Relaxed structures from a DFT study of C on Si's site in Si3N4 (P63/m)

They can include metastable forms, forms that only their symmetry keeps from distorting, and reference structures, such as a clean host or a free molecule. Many lattices were held, and may come from another functional. Learned potentials proposed many of the starting structures, and made any amorphous part.

A supercell with the defect (1 C, 48 N and 35 Si atoms), relaxed in HSE06:
84
Lattice="3.8027 -6.5865 -5.8122 3.8027 6.5865 -5.8122 7.6055 0 5.8122" pbc="T T T"
N 6.246 -1.959 -9.469
N 10.014 -0.208 -9.441
N 6.584 2.176 -9.448
Si 5.397 -1.524 -7.998
Si 10.024 -1.158 -7.988
N 5.225 0.213 -7.986
Si 7.392 2.677 -7.996
Si 7.822 -2.697 -6.527
N 6.229 -1.991 -6.531
N 9.999 -0.209 -6.535
Si 5.213 1.165 -6.527
Si 9.812 1.515 -6.537
N 6.606 2.216 -6.521
N 5.179 -4.619 -5.086
Si 3.59 -3.915 -5.091
N 3.802 -2.197 -5.084
N 8.615 -2.18 -5.065
N 11.405 -2.206 -5.091
Si 5.4 -1.532 -5.06
Si 12.996 -1.516 -5.114
Si 10.023 -1.161 -5.079
N 5.243 0.201 -5.079
N 12.794 0.216 -5.09
N 8.987 1.945 -5.082
Si 7.461 2.734 -5.083
N 4.897 4.412 -5.102
N 7.789 4.474 -5.084
Si 6.321 5.45 -5.093
N 7.626 -4.421 -3.655
Si 6.019 -5.07 -3.634
Si 7.806 -2.693 -3.61
N 6.209 -2.002 -3.576
N 2.405 -0.191 -3.642
N 10 -0.212 -3.624
Si 5.213 1.167 -3.638
Si 12.776 1.17 -3.631
Si 9.815 1.514 -3.629
N 3.827 2.206 -3.636
N 6.608 2.211 -3.646
N 11.392 2.224 -3.634
Si 4.041 3.925 -3.648
N 5.179 -4.613 -2.181
Si 11.197 -3.927 -2.19
N 3.768 -2.193 -2.172
N 11.398 -2.205 -2.193
Si 10.009 -1.16 -2.168
Si 2.392 -1.146 -2.198
N 5.229 0.202 -2.191
N 8.988 1.977 -2.175
Si 7.394 2.664 -2.169
N 4.819 4.409 -2.171
N 7.592 4.38 -2.174
Si 9.171 5.069 -2.248
N 8.566 -2.147 -2.142
Si 5.357 -1.519 -2.108
N 10.032 4.62 -0.772
Si 8.967 -5.413 -0.732
N 7.585 -4.359 -0.731
N 10.389 -4.417 -0.734
Si 7.743 -2.627 -0.676
N 2.407 -0.204 -0.74
N 10.012 -0.197 -0.727
Si 5.194 1.083 -0.711
Si 2.22 1.519 -0.726
Si 9.838 1.531 -0.726
N 6.589 2.134 -0.715
N 3.828 2.162 -0.7
N 11.432 2.206 -0.724
Si 11.631 3.929 -0.741
N 6.124 -1.905 -0.549
N 8.62 -2.151 0.725
C 5.375 -1.492 0.727
Si 10.033 -1.147 0.724
N 5.208 0.032 0.724
N 9 1.984 0.726
Si 7.401 2.661 0.725
N 6.128 -1.902 2.001
Si 7.743 -2.629 2.126
Si 5.187 1.084 2.16
Si 9.838 1.534 2.177
N 6.588 2.133 2.166
N 8.558 -2.126 3.587
N 5.194 0.2 3.638
N 8.994 1.978 3.631

A supercell with the defect (1 C, 48 N and 35 Si atoms), relaxed in PBEsol:
84
Lattice="3.8027 -6.5865 -5.8122 3.8027 6.5865 -5.8122 7.6055 0 5.8122" pbc="T T T"
N 6.258 -1.967 -9.47
N 10.018 -0.195 -9.441
N 6.57 2.172 -9.448
Si 5.404 -1.538 -7.998
Si 10.034 -1.146 -7.987
Si 7.377 2.678 -7.995
Si 7.837 -2.699 -6.528
N 6.237 -2.004 -6.53
N 10.005 -0.196 -6.534
Si 5.206 1.152 -6.527
Si 9.805 1.529 -6.538
N 6.59 2.216 -6.52
N 5.17 -4.608 -5.087
Si 3.574 -3.914 -5.09
N 3.801 -2.197 -5.083
N 8.626 -2.175 -5.065
N 11.405 -2.205 -5.09
Si 5.406 -1.548 -5.058
Si 13.003 -1.529 -5.115
Si 10.032 -1.148 -5.078
N 5.243 0.186 -5.08
N 12.786 0.204 -5.092
N 8.975 1.951 -5.083
Si 7.445 2.74 -5.082
N 4.917 4.411 -5.104
N 7.795 4.475 -5.082
Si 6.335 5.461 -5.093
N 7.627 -4.421 -3.657
Si 6.013 -5.055 -3.635
Si 7.821 -2.694 -3.61
N 6.215 -2.018 -3.572
N 2.411 -0.178 -3.642
N 10.007 -0.199 -3.622
Si 5.206 1.154 -3.638
Si 12.765 1.158 -3.631
Si 9.808 1.527 -3.63
N 3.828 2.206 -3.637
N 6.594 2.211 -3.646
N 11.391 2.226 -3.634
Si 4.059 3.923 -3.65
N 5.169 -4.603 -2.182
Si 11.182 -3.927 -2.19
N 3.767 -2.193 -2.171
N 11.398 -2.205 -2.194
Si 2.399 -1.134 -2.198
Si 10.018 -1.149 -2.167
N 5.23 0.188 -2.192
N 12.828 0.199 -2.174
N 8.979 1.987 -2.176
Si 7.378 2.665 -2.168
N 4.832 4.412 -2.171
N 7.594 4.379 -2.172
Si 9.18 5.054 -2.249
N 8.575 -2.14 -2.141
Si 5.363 -1.536 -2.105
N 10.043 4.611 -0.772
Si 8.956 -5.424 -0.733
N 7.584 -4.357 -0.735
N 10.376 -4.422 -0.734
Si 7.751 -2.625 -0.677
N 2.412 -0.191 -0.739
N 10.019 -0.184 -0.725
Si 5.185 1.07 -0.71
Si 2.214 1.534 -0.726
Si 9.832 1.545 -0.727
N 6.576 2.129 -0.713
N 3.829 2.162 -0.701
N 11.433 2.206 -0.724
Si 11.648 3.927 -0.741
N 6.126 -1.916 -0.541
N 8.632 -2.147 0.724
C 5.378 -1.503 0.728
Si 10.042 -1.135 0.725
N 5.201 0.018 0.724
N 8.993 1.996 0.724
Si 7.387 2.663 0.726
N 6.132 -1.909 1.996
Si 7.752 -2.627 2.125
Si 5.178 1.072 2.157
Si 9.833 1.549 2.176
N 6.575 2.128 2.167
N 8.567 -2.12 3.585
N 5.189 0.187 3.637
N 8.987 1.989 3.63

A supercell with the defect (1 C, 48 N and 35 Si atoms), relaxed in RPBE:
84
Lattice="3.8027 -6.5865 -5.8122 3.8027 6.5865 -5.8122 7.6055 0 5.8122" pbc="T T T"
N 6.258 -1.962 -9.469
N 10.012 -0.197 -9.441
N 6.574 2.17 -9.448
Si 5.404 -1.536 -7.998
Si 10.031 -1.147 -7.987
N 5.227 0.201 -7.986
Si 7.379 2.677 -7.995
Si 7.834 -2.696 -6.528
N 6.237 -1.999 -6.531
N 10.001 -0.198 -6.535
Si 5.208 1.153 -6.527
Si 9.805 1.526 -6.538
N 6.593 2.213 -6.521
N 5.169 -4.614 -5.087
Si 3.577 -3.915 -5.09
N 3.801 -2.197 -5.084
N 8.622 -2.172 -5.066
N 11.405 -2.206 -5.09
Si 5.406 -1.545 -5.059
Si 13.003 -1.526 -5.114
Si 10.03 -1.149 -5.079
N 5.249 0.189 -5.08
N 12.791 0.205 -5.091
N 8.974 1.945 -5.083
Si 7.446 2.736 -5.083
N 4.91 4.414 -5.103
N 7.789 4.472 -5.082
Si 6.328 5.459 -5.093
N 7.627 -4.42 -3.656
Si 6.013 -5.058 -3.635
Si 7.818 -2.692 -3.61
N 6.215 -2.013 -3.574
N 2.407 -0.18 -3.642
N 10.003 -0.201 -3.622
Si 5.208 1.155 -3.638
Si 12.768 1.159 -3.631
Si 9.808 1.524 -3.63
N 3.828 2.205 -3.636
N 6.597 2.209 -3.646
N 11.391 2.225 -3.634
Si 4.055 3.925 -3.649
N 5.169 -4.608 -2.182
Si 11.184 -3.928 -2.189
N 3.767 -2.193 -2.172
N 11.398 -2.205 -2.194
Si 2.396 -1.135 -2.198
Si 10.016 -1.15 -2.168
N 5.234 0.19 -2.192
N 8.979 1.982 -2.176
Si 7.381 2.664 -2.168
N 4.828 4.415 -2.171
N 7.594 4.38 -2.172
Si 9.181 5.057 -2.246
N 8.572 -2.136 -2.142
Si 5.363 -1.533 -2.108
N 10.043 4.616 -0.77
Si 8.959 -5.423 -0.733
N 7.584 -4.358 -0.735
N 10.38 -4.424 -0.734
Si 7.751 -2.625 -0.678
N 2.406 -0.193 -0.739
N 10.015 -0.186 -0.726
Si 5.188 1.073 -0.711
Si 2.214 1.531 -0.726
Si 9.832 1.542 -0.727
N 6.581 2.127 -0.714
N 3.829 2.163 -0.702
N 11.433 2.205 -0.724
Si 11.645 3.928 -0.741
N 6.13 -1.914 -0.548
N 8.629 -2.145 0.724
C 5.379 -1.5 0.728
Si 10.04 -1.136 0.725
N 5.205 0.025 0.724
N 8.993 1.992 0.724
Si 7.39 2.661 0.726
N 6.136 -1.907 2.002
Si 7.752 -2.627 2.126
Si 5.181 1.075 2.159
Si 9.833 1.546 2.176
N 6.58 2.125 2.167
N 8.563 -2.117 3.586
N 5.194 0.189 3.638
N 8.986 1.985 3.63
